Computed properties of ZnGa2PoTe3 (Cm)

This crystal was derived from ZnGa2Po4 (I-4; itself a constructed crystal) by rearranging the Zn and Ga atoms into a pattern of space group I-42m, then replacing 75% of the Po by Te in an ordered pattern.

VASP relaxed the cell in PBEsol, with PBE PAW potentials (Zn, Ga_d, Te, Po_d), a 450 eV cutoff, Gaussian smearing of 0.02 eV. That geometry also served for the hybrid HSE06 (VASP). A copy was also relaxed with the machine-learned potential PET-MAD-S 1.6.

Computing times, on virtual CPUs of a shared Intel Xeon server
Method | k-points | One run
PBEsol (VASP) | 4×4×4 | 3.7 min on 1 CPU
r2SCAN (VASP) | 4×4×4 | 2.8 min on 12 CPUs
v2-sregTM (VASP) | 4×4×4 | 8.8 min on 2 CPUs
SCAN0 (VASP) | 3×3×3 | 6.1 min on 16 CPUs
HSE06 (VASP) | 3×3×3 | 4.7 min on 16 CPUs
PET-MAD-S 1.6 | n/a | under 1 s on 1 CPU
One run is the wall time to compute the 7-atom cell from scratch, at fixed geometry with those k-points, plus any analysis of its bands, orbitals and charges, which differs between methods.

Spin-orbit coupling is left out of the properties listed below, though the crystal holds Te. Spin-orbit coupling splits the 6p bands of Po by 2 eV or more, so the gaps, masses and densities of states of a method without it are rough.

Band gap (eV): PBEsol gives 0.29, HSE06 gives 0.97
Formation energy (eV/atom): PBEsol gives −0.274, PET-MAD-S 1.6 gives −0.418
Volume per atom (Å³): PBEsol gives 30.18, PET-MAD-S 1.6 gives 31.12
Bulk modulus (GPa): PET-MAD-S 1.6 gives 34

The PBEsol gap is so narrow that the bands may be crossed or inverted. SCAN0 typically makes a semiconductor's gap 0.7 eV too wide. The hybrid SCAN0 in the program VASP disagrees on the band gap, giving 1.63 eV.

At 0 K, PET-MAD-S 1.6 finds no imaginary vibration in a supercell of 56 atoms.

{"space_group": "Cm (No. 8)", "abc_angstrom": [8.358, 8.438, 7.268], "angles": [90, 124.47, 90], "sites": [["Ga", "4b", 0.25, 0.2508, 0.0018], ["Zn", "2a", 0.746, 0, 0.4976], ["Te", "4b", 0.1335, 0.2306, 0.2726], ["Po", "2a", 0.1393, 0, 0.7183], ["Te", "2a", 0.5977, 0, 0.7353]]}